Relaxed structures: R-3m Bi2Se3(0001) on I4/mcm CsN3(101)

9 cells of Bi2Se3(0001) on 4 of CsN3(101), with [11-20] along [1-1-1]; the film is strained by +4.4% and −4.5% in the plane and +0.5% along its normal. The learned potential PET-MAD placed the film on the substrate, for up to three pairs of terminations. DFT then relaxed up to 6 Å on each side of the interface, with the rest of the substrate held and the rest of the film rigid, and the same atoms of each slab alone.

The interface (54 Bi, 32 Cs, 96 N and 81 Se atoms), relaxed in r2SCAN+rVV10:
263
Lattice="-5.2296 10.9858 0 -12.167 0 0 0 0 64" pbc="T T F"
N -4.204 3.27 7.46
N -12.902 8.763 7.46
N -5.31 3.177 7.825
N -14.008 8.67 7.825
N -6.425 3.054 8.206
N -15.123 8.547 8.206
Cs -14.538 5.488 8.572
Cs -11.07 10.98 8.572
Cs -8.365 5.277 8.697
Cs -17.063 10.769 8.697
N -2.648 0.649 9.536
N -8.867 0.765 9.495
N -11.346 6.142 9.536
N -5.398 6.258 9.495
N -2.659 1.698 10.066
N -8.884 1.796 10.051
N -11.358 7.19 10.066
N -5.415 7.289 10.051
N -2.664 2.743 10.61
N -8.909 2.83 10.619
N -11.363 8.236 10.61
N -5.44 8.323 10.619
Cs -5.744 3.652 11.281
Cs -14.442 9.145 11.281
Cs -11.885 3.692 11.405
Cs -8.416 9.185 11.405
N -11.454 0.529 11.805
N -5.351 0.524 11.825
N -14.05 6.017 11.825
N -7.985 6.022 11.805
N -6.181 0.06 12.516
N -0.105 0.06 12.507
N -8.804 5.553 12.507
N -2.712 5.553 12.516
N -9.619 5.084 13.213
N -3.535 5.084 13.213
N -12.233 10.577 13.213
N -6.15 10.577 13.213
Cs -9.152 1.938 13.824
Cs -3.068 1.938 13.824
Cs -11.766 7.43 13.824
Cs -5.683 7.43 13.824
N -12.194 2.868 14.434
N -6.11 2.868 14.434
N -14.808 8.361 14.434
N -8.725 8.361 14.434
N -12.193 3.858 15.083
N -6.11 3.858 15.083
N -14.808 9.351 15.083
N -8.725 9.351 15.083
N -12.194 4.848 15.732
N -6.11 4.848 15.732
N -14.808 10.341 15.732
N -8.725 10.341 15.732
Cs -6.537 0.286 16.342
Cs -0.453 0.286 16.342
Cs -9.152 5.779 16.342
Cs -3.068 5.779 16.342
N -8.685 2.633 16.953
N -2.601 2.633 16.953
N -11.3 8.126 16.953
N -5.216 8.126 16.953
N -9.579 2.207 17.602
N -3.495 2.207 17.602
N -12.194 7.7 17.602
N -6.11 7.7 17.602
N -10.473 1.782 18.251
N -4.389 1.782 18.251
N -13.087 7.275 18.251
N -7.004 7.275 18.251
Cs -12.62 4.128 18.861
Cs -6.537 4.128 18.861
Cs -15.235 9.621 18.861
Cs -9.152 9.621 18.861
N -9.579 5.059 19.471
N -3.495 5.059 19.471
N -12.194 10.552 19.471
N -6.11 10.552 19.471
N -6.964 0.556 20.12
N -0.88 0.556 20.12
N -9.579 6.049 20.12
N -3.495 6.049 20.12
N -6.964 1.546 20.769
N -0.88 1.546 20.769
N -9.579 7.039 20.769
N -3.495 7.039 20.769
Cs -10.006 2.477 21.38
Cs -3.922 2.477 21.38
Cs -12.62 7.97 21.38
Cs -6.537 7.97 21.38
N -6.11 4.825 21.945
N -12.164 4.817 21.956
N -14.752 10.314 21.984
N -8.729 10.298 21.954
N -12.997 4.345 22.643
N -6.936 4.354 22.64
N -9.545 9.843 22.672
N -15.607 9.861 22.658
N -13.832 3.874 23.326
N -7.764 3.885 23.334
N -16.462 9.41 23.331
N -10.36 9.388 23.389
Cs -1.27 0.696 23.815
Cs -9.931 6.241 23.792
Cs -3.904 6.263 23.851
Cs -7.379 0.757 23.999
N -10.541 1.693 24.452
N -12.938 7.144 24.506
N -4.238 1.542 24.557
N -6.993 7.199 24.609
N -10.535 2.737 25.003
N -4.261 2.605 25.074
N -12.885 8.131 25.154
N -6.892 8.221 25.194
N -4.285 3.663 25.584
N -10.532 3.777 25.55
N -12.828 9.113 25.798
N -6.798 9.24 25.774
Cs -13.45 4.652 26.401
Cs -7.3 4.418 26.497
Cs -9.823 9.977 26.538
Cs -15.814 10.024 26.576
N -3.315 6.892 26.829
N -8.646 1.416 27.025
N -7.479 1.362 27.171
N -6.306 1.352 27.297
N -4.38 6.682 27.299
N -5.434 6.501 27.783
Se -12.224 0.507 30.027
Se -4.116 0.506 30.033
Se -5.855 4.127 30.016
Se -9.893 4.183 29.999
Se -11.65 7.833 29.999
Se -7.63 7.848 29.989
Se -8.192 0.462 30.076
Se -13.979 4.182 30.06
Se -15.671 7.906 30.076
Bi -5.611 6.58 31.489
Bi -11.963 2.921 31.574
Bi -7.909 2.911 31.57
Bi -3.884 2.906 31.601
Bi -13.711 6.603 31.594
Bi -9.654 6.582 31.562
Bi -11.416 10.228 31.573
Bi -7.367 10.226 31.574
Bi -15.469 10.254 31.639
Se -5.91 1.64 33.505
Se -1.84 1.647 33.502
Se -9.97 1.669 33.543
Se -11.708 5.298 33.512
Se -7.639 5.307 33.491
Se -3.609 5.315 33.488
Se -5.361 8.936 33.532
Se -13.446 8.967 33.512
Se -9.386 8.963 33.529
Bi -11.988 0.36 35.451
Bi -7.933 0.36 35.451
Bi -3.877 0.36 35.451
Bi -13.731 4.022 35.451
Bi -9.676 4.022 35.451
Bi -5.62 4.022 35.451
Bi -15.475 7.684 35.451
Bi -11.419 7.684 35.451
Bi -7.363 7.684 35.451
Se -11.754 2.773 37.01
Se -7.699 2.773 37.01
Se -3.643 2.773 37.01
Se -13.498 6.435 37.01
Se -9.442 6.435 37.01
Se -5.386 6.435 37.01
Se -15.241 10.097 37.01
Se -11.185 10.097 37.01
Se -7.129 10.097 37.01
Se -9.96 1.639 39.789
Se -5.904 1.639 39.789
Se -1.849 1.639 39.789
Se -11.703 5.301 39.789
Se -7.647 5.301 39.789
Se -3.592 5.301 39.789
Se -13.446 8.963 39.789
Se -9.391 8.963 39.789
Se -5.335 8.963 39.789
Bi -12.037 0.391 41.347
Bi -7.981 0.391 41.347
Bi -3.926 0.391 41.347
Bi -13.78 4.053 41.347
Bi -9.725 4.053 41.347
Bi -5.669 4.053 41.347
Bi -15.524 7.715 41.347
Bi -11.468 7.715 41.347
Bi -7.412 7.715 41.347
Se -11.823 2.817 43.291
Se -7.767 2.817 43.291
Se -3.712 2.817 43.291
Se -13.566 6.479 43.291
Se -9.511 6.479 43.291
Se -5.455 6.479 43.291
Se -15.309 10.141 43.291
Se -11.254 10.141 43.291
Se -7.198 10.141 43.291
Bi -9.865 1.58 45.234
Bi -5.81 1.58 45.234
Bi -1.754 1.58 45.234
Bi -11.609 5.242 45.234
Bi -7.553 5.242 45.234
Bi -3.497 5.242 45.234
Bi -13.352 8.904 45.234
Bi -9.296 8.904 45.234
Bi -5.24 8.904 45.234
Se -11.944 0.332 46.793
Se -7.888 0.332 46.793
Se -3.833 0.332 46.793
Se -13.687 3.994 46.793
Se -9.632 3.994 46.793
Se -5.576 3.994 46.793
Se -15.431 7.656 46.793
Se -11.375 7.656 46.793
Se -7.319 7.656 46.793
Se -11.893 2.86 49.572
Se -7.837 2.86 49.572
Se -3.781 2.86 49.572
Se -13.636 6.522 49.572
Se -9.58 6.522 49.572
Se -5.525 6.522 49.572
Se -15.379 10.184 49.572
Se -11.324 10.184 49.572
Se -7.268 10.184 49.572
Bi -9.914 1.611 51.13
Bi -5.859 1.611 51.13
Bi -1.803 1.611 51.13
Bi -11.658 5.273 51.13
Bi -7.602 5.273 51.13
Bi -3.546 5.273 51.13
Bi -13.401 8.935 51.13
Bi -9.345 8.935 51.13
Bi -5.289 8.935 51.13
Se -11.936 0.332 53.049
Se -7.88 0.332 53.049
Se -3.825 0.332 53.049
Se -13.679 3.994 53.049
Se -9.623 3.994 53.049
Se -5.568 3.994 53.049
Se -15.422 7.656 53.049
Se -11.367 7.656 53.049
Se -7.311 7.656 53.049
Bi -11.668 2.725 54.985
Bi -7.612 2.725 54.985
Bi -3.556 2.725 54.985
Bi -13.411 6.387 54.985
Bi -9.355 6.387 54.985
Bi -5.3 6.387 54.985
Bi -15.154 10.049 54.985
Bi -11.098 10.049 54.985
Bi -7.043 10.049 54.985
Se -9.678 1.471 56.523
Se -5.622 1.471 56.523
Se -1.566 1.471 56.523
Se -11.421 5.133 56.523
Se -7.365 5.133 56.523
Se -3.309 5.133 56.523
Se -13.164 8.795 56.523
Se -9.108 8.795 56.523
Se -5.052 8.795 56.523

The strained slab of R-3m Bi2Se3(0001) alone (54 Bi and 81 Se atoms), relaxed in r2SCAN+rVV10:
135
Lattice="-5.2296 10.9858 0 -12.167 0 0 0 0 40.32" pbc="T T F"
Se -12.221 0.511 6.927
Se -8.164 0.512 6.926
Se -4.108 0.513 6.926
Se -13.962 4.174 6.925
Se -9.908 4.173 6.926
Se -5.852 4.172 6.926
Se -15.707 7.834 6.927
Se -11.651 7.835 6.926
Se -7.598 7.835 6.927
Bi -11.976 2.919 8.465
Bi -7.921 2.919 8.466
Bi -3.863 2.92 8.464
Bi -13.719 6.58 8.466
Bi -9.665 6.579 8.466
Bi -5.608 6.579 8.465
Bi -15.461 10.242 8.464
Bi -11.406 10.243 8.464
Bi -7.351 10.243 8.465
Se -9.964 1.645 10.406
Se -5.907 1.646 10.406
Se -1.851 1.644 10.405
Se -11.705 5.308 10.406
Se -7.652 5.308 10.407
Se -3.594 5.307 10.406
Se -13.448 8.97 10.406
Se -9.393 8.97 10.405
Se -5.337 8.969 10.405
Bi -11.994 0.367 12.323
Bi -7.938 0.367 12.323
Bi -3.882 0.367 12.323
Bi -13.737 4.029 12.323
Bi -9.681 4.029 12.323
Bi -5.626 4.029 12.323
Bi -15.48 7.691 12.323
Bi -11.424 7.691 12.323
Bi -7.369 7.691 12.323
Se -11.76 2.781 13.882
Se -7.704 2.781 13.882
Se -3.648 2.781 13.882
Se -13.503 6.443 13.882
Se -9.447 6.443 13.882
Se -5.392 6.443 13.882
Se -15.246 10.105 13.882
Se -11.191 10.105 13.882
Se -7.135 10.105 13.882
Se -9.965 1.647 16.661
Se -5.91 1.647 16.661
Se -1.854 1.647 16.661
Se -11.709 5.309 16.661
Se -7.653 5.309 16.661
Se -3.597 5.309 16.661
Se -13.452 8.971 16.661
Se -9.396 8.971 16.661
Se -5.34 8.971 16.661
Bi -12.043 0.398 18.22
Bi -7.987 0.398 18.22
Bi -3.931 0.398 18.22
Bi -13.786 4.06 18.22
Bi -9.73 4.06 18.22
Bi -5.674 4.06 18.22
Bi -15.529 7.722 18.22
Bi -11.473 7.722 18.22
Bi -7.418 7.722 18.22
Se -11.828 2.825 20.163
Se -7.773 2.825 20.163
Se -3.717 2.825 20.163
Se -13.572 6.487 20.163
Se -9.516 6.487 20.163
Se -5.46 6.487 20.163
Se -15.315 10.148 20.163
Se -11.259 10.148 20.163
Se -7.203 10.148 20.163
Bi -9.871 1.588 22.107
Bi -5.815 1.588 22.107
Bi -1.76 1.588 22.107
Bi -11.614 5.25 22.107
Bi -7.559 5.25 22.107
Bi -3.503 5.25 22.107
Bi -13.357 8.912 22.107
Bi -9.302 8.912 22.107
Bi -5.246 8.912 22.107
Se -11.95 0.34 23.665
Se -7.894 0.34 23.665
Se -3.838 0.34 23.665
Se -13.693 4.002 23.665
Se -9.637 4.002 23.665
Se -5.582 4.002 23.665
Se -15.436 7.663 23.665
Se -11.38 7.663 23.665
Se -7.325 7.663 23.665
Se -11.898 2.867 26.444
Se -7.843 2.867 26.444
Se -3.787 2.867 26.444
Se -13.642 6.529 26.444
Se -9.586 6.529 26.444
Se -5.53 6.529 26.444
Se -15.385 10.191 26.444
Se -11.329 10.191 26.444
Se -7.273 10.191 26.444
Bi -9.92 1.619 28.002
Bi -5.864 1.619 28.002
Bi -1.808 1.619 28.002
Bi -11.663 5.281 28.002
Bi -7.607 5.281 28.002
Bi -3.552 5.281 28.002
Bi -13.406 8.943 28.002
Bi -9.351 8.943 28.002
Bi -5.295 8.943 28.002
Se -11.941 0.339 29.922
Se -7.886 0.339 29.922
Se -3.83 0.339 29.922
Se -13.685 4.001 29.922
Se -9.629 4.001 29.922
Se -5.573 4.001 29.922
Se -15.428 7.663 29.922
Se -11.372 7.663 29.922
Se -7.316 7.663 29.922
Bi -11.673 2.732 31.857
Bi -7.617 2.732 31.857
Bi -3.562 2.732 31.857
Bi -13.416 6.394 31.857
Bi -9.361 6.394 31.857
Bi -5.305 6.394 31.857
Bi -15.159 10.056 31.857
Bi -11.104 10.056 31.857
Bi -7.048 10.056 31.857
Se -9.683 1.478 33.395
Se -5.627 1.478 33.395
Se -1.572 1.478 33.395
Se -11.426 5.14 33.395
Se -7.37 5.14 33.395
Se -3.315 5.14 33.395
Se -13.169 8.802 33.395
Se -9.114 8.802 33.395
Se -5.058 8.802 33.395

The interface (54 Bi, 32 Cs, 96 N and 81 Se atoms), relaxed in r2SCAN+rVV10:
263
Lattice="-5.2296 10.9858 0 -12.167 0 0 0 0 64" pbc="T T F"
Cs -1.984 1.709 7.409
Cs -10.682 7.201 7.409
N -11.285 4.24 7.725
N -7.817 9.733 7.725
N -4.172 3.467 8.307
N -12.87 8.96 8.307
N -11.685 3.573 8.603
N -8.217 9.066 8.603
N -5.155 3.229 8.904
N -13.854 8.722 8.904
N -12.112 2.893 9.467
N -6.14 2.986 9.498
N -8.644 8.386 9.467
N -14.838 8.479 9.498
Cs -8.318 5.154 10.031
Cs -14.501 5.384 10.01
Cs -17.017 10.647 10.031
Cs -11.032 10.877 10.01
N -2.659 0.792 10.42
N -11.357 6.285 10.42
N -8.813 0.658 10.749
N -5.344 6.151 10.749
N -2.66 1.728 11.136
N -11.359 7.221 11.136
N -8.795 1.673 11.335
N -5.327 7.166 11.335
N -8.777 2.692 11.929
N -2.665 2.659 11.852
N -11.363 8.152 11.852
N -5.308 8.185 11.929
Cs -11.788 3.62 12.551
Cs -5.702 3.593 12.606
Cs -14.4 9.085 12.606
Cs -8.319 9.113 12.551
N -11.3 0.442 13.176
N -5.216 0.442 13.176
N -13.914 5.935 13.176
N -7.831 5.935 13.176
N -6.11 0.017 13.825
N -0.026 0.017 13.825
N -8.725 5.51 13.825
N -2.641 5.51 13.825
N -9.619 5.084 14.474
N -3.535 5.084 14.474
N -12.233 10.577 14.474
N -6.15 10.577 14.474
Cs -9.152 1.938 15.084
Cs -3.068 1.938 15.084
Cs -11.766 7.43 15.084
Cs -5.683 7.43 15.084
N -12.194 2.868 15.694
N -6.11 2.868 15.694
N -14.808 8.361 15.694
N -8.725 8.361 15.694
N -12.193 3.858 16.343
N -6.11 3.858 16.343
N -14.808 9.351 16.343
N -8.725 9.351 16.343
N -12.194 4.848 16.993
N -6.11 4.848 16.993
N -14.808 10.341 16.993
N -8.725 10.341 16.993
Cs -6.537 0.286 17.603
Cs -0.453 0.286 17.603
Cs -9.152 5.779 17.603
Cs -3.068 5.779 17.603
N -8.685 2.633 18.213
N -2.601 2.633 18.213
N -11.3 8.126 18.213
N -5.216 8.126 18.213
N -9.579 2.207 18.862
N -3.495 2.207 18.862
N -12.194 7.7 18.862
N -6.11 7.7 18.862
N -10.473 1.782 19.511
N -4.389 1.782 19.511
N -13.087 7.275 19.511
N -7.004 7.275 19.511
Cs -12.62 4.128 20.122
Cs -6.537 4.128 20.122
Cs -15.235 9.621 20.122
Cs -9.152 9.621 20.122
N -9.579 5.059 20.732
N -3.495 5.059 20.732
N -12.194 10.552 20.732
N -6.11 10.552 20.732
N -6.964 0.556 21.381
N -0.88 0.556 21.381
N -9.579 6.049 21.381
N -3.495 6.049 21.381
N -6.963 1.541 22.026
N -0.882 1.535 22.035
N -9.575 7.032 22.029
N -3.486 7.027 22.036
Cs -10.052 2.477 22.542
Cs -3.892 2.43 22.638
Cs -6.485 7.933 22.668
Cs -12.65 8.005 22.718
N -8.56 10.32 23.231
N -12.024 4.898 23.271
N -5.743 4.866 23.281
N -14.767 10.391 23.271
N -6.819 4.525 23.624
N -12.951 4.416 23.814
N -9.549 9.98 23.77
N -15.642 9.889 23.884
N -7.896 4.189 23.95
N -10.541 9.64 24.307
N -13.875 3.938 24.371
N -16.515 9.388 24.492
Cs -7.575 1.212 25.145
Cs -1.179 0.718 25.21
Cs -9.688 6.356 25.153
Cs -3.759 6.258 25.369
N -10.614 2.333 25.738
N -4.459 1.824 25.829
N -6.643 7.042 25.872
N -12.737 7.145 26.061
N -7.134 8.066 26.175
N -12.995 8.282 26.279
N -3.911 2.585 26.55
N -9.995 3.039 26.462
N -7.666 9.08 26.455
N -13.244 9.406 26.487
N -9.409 3.759 27.184
Cs -12.685 4.331 27.182
N -3.355 3.331 27.264
Cs -10.311 10.162 27.263
Se -9.01 1.752 30.01
Se -6.693 5.428 30.024
Se -4.392 9.078 30.047
Se -4.975 1.742 30.056
Se -0.911 1.772 30.07
Se -10.756 5.466 30.098
Se -2.64 5.455 30.075
Se -12.504 9.075 30.08
Se -8.434 9.06 30.113
Bi -11.067 0.508 31.581
Bi -7.047 0.513 31.608
Bi -2.978 0.501 31.636
Bi -8.75 4.158 31.559
Bi -4.728 4.17 31.577
Bi -14.583 7.838 31.616
Bi -6.432 7.807 31.622
Bi -12.825 4.179 31.66
Bi -10.516 7.84 31.67
Se -10.805 2.897 33.537
Se -6.752 2.909 33.534
Se -2.704 2.9 33.546
Se -8.495 6.546 33.549
Se -4.442 6.539 33.542
Se -6.187 10.217 33.544
Se -12.569 6.556 33.563
Se -14.308 10.226 33.564
Se -10.242 10.242 33.562
Bi -12.836 1.614 35.489
Bi -8.781 1.614 35.489
Bi -4.725 1.614 35.489
Bi -14.579 5.276 35.489
Bi -10.524 5.276 35.489
Bi -6.468 5.276 35.489
Bi -16.323 8.938 35.489
Bi -12.267 8.938 35.489
Bi -8.211 8.938 35.489
Se -10.859 0.365 37.048
Se -6.804 0.365 37.048
Se -2.748 0.365 37.048
Se -12.602 4.027 37.048
Se -8.547 4.027 37.048
Se -4.491 4.027 37.048
Se -14.346 7.689 37.048
Se -10.29 7.689 37.048
Se -6.234 7.689 37.048
Se -10.808 2.893 39.827
Se -6.752 2.893 39.827
Se -2.697 2.893 39.827
Se -12.551 6.555 39.827
Se -8.495 6.555 39.827
Se -4.44 6.555 39.827
Se -14.294 10.217 39.827
Se -10.239 10.217 39.827
Se -6.183 10.217 39.827
Bi -12.885 1.645 41.385
Bi -8.829 1.645 41.385
Bi -4.774 1.645 41.385
Bi -14.628 5.307 41.385
Bi -10.573 5.307 41.385
Bi -6.517 5.307 41.385
Bi -16.372 8.969 41.385
Bi -12.316 8.969 41.385
Bi -8.26 8.969 41.385
Se -10.928 0.409 43.329
Se -6.872 0.409 43.329
Se -2.817 0.409 43.329
Se -12.671 4.071 43.329
Se -8.615 4.071 43.329
Se -4.56 4.071 43.329
Se -14.414 7.733 43.329
Se -10.359 7.733 43.329
Se -6.303 7.733 43.329
Bi -10.714 2.834 45.272
Bi -6.658 2.834 45.272
Bi -2.602 2.834 45.272
Bi -12.457 6.496 45.272
Bi -8.401 6.496 45.272
Bi -4.345 6.496 45.272
Bi -14.2 10.158 45.272
Bi -10.144 10.158 45.272
Bi -6.089 10.158 45.272
Se -12.792 1.586 46.831
Se -8.736 1.586 46.831
Se -4.681 1.586 46.831
Se -14.535 5.248 46.831
Se -10.48 5.248 46.831
Se -6.424 5.248 46.831
Se -16.279 8.91 46.831
Se -12.223 8.91 46.831
Se -8.167 8.91 46.831
Se -10.998 0.452 49.609
Se -6.942 0.452 49.609
Se -2.886 0.452 49.609
Se -12.741 4.114 49.609
Se -8.685 4.114 49.609
Se -4.63 4.114 49.609
Se -14.484 7.776 49.609
Se -10.428 7.776 49.609
Se -6.373 7.776 49.609
Bi -10.762 2.865 51.168
Bi -6.707 2.865 51.168
Bi -2.651 2.865 51.168
Bi -12.506 6.527 51.168
Bi -8.45 6.527 51.168
Bi -4.394 6.527 51.168
Bi -14.249 10.189 51.168
Bi -10.193 10.189 51.168
Bi -6.138 10.189 51.168
Se -12.784 1.586 53.087
Se -8.728 1.586 53.087
Se -4.673 1.586 53.087
Se -14.527 5.248 53.087
Se -10.471 5.248 53.087
Se -6.416 5.248 53.087
Se -16.27 8.91 53.087
Se -12.215 8.91 53.087
Se -8.159 8.91 53.087
Bi -10.772 0.317 55.023
Bi -6.717 0.317 55.023
Bi -2.661 0.317 55.023
Bi -12.516 3.979 55.023
Bi -8.46 3.979 55.023
Bi -4.404 3.979 55.023
Bi -14.259 7.641 55.023
Bi -10.203 7.641 55.023
Bi -6.147 7.641 55.023
Se -10.525 2.725 56.56
Se -6.47 2.725 56.56
Se -2.414 2.725 56.56
Se -12.269 6.387 56.56
Se -8.213 6.387 56.56
Se -4.157 6.387 56.56
Se -14.012 10.048 56.56
Se -9.956 10.048 56.56
Se -5.901 10.048 56.56
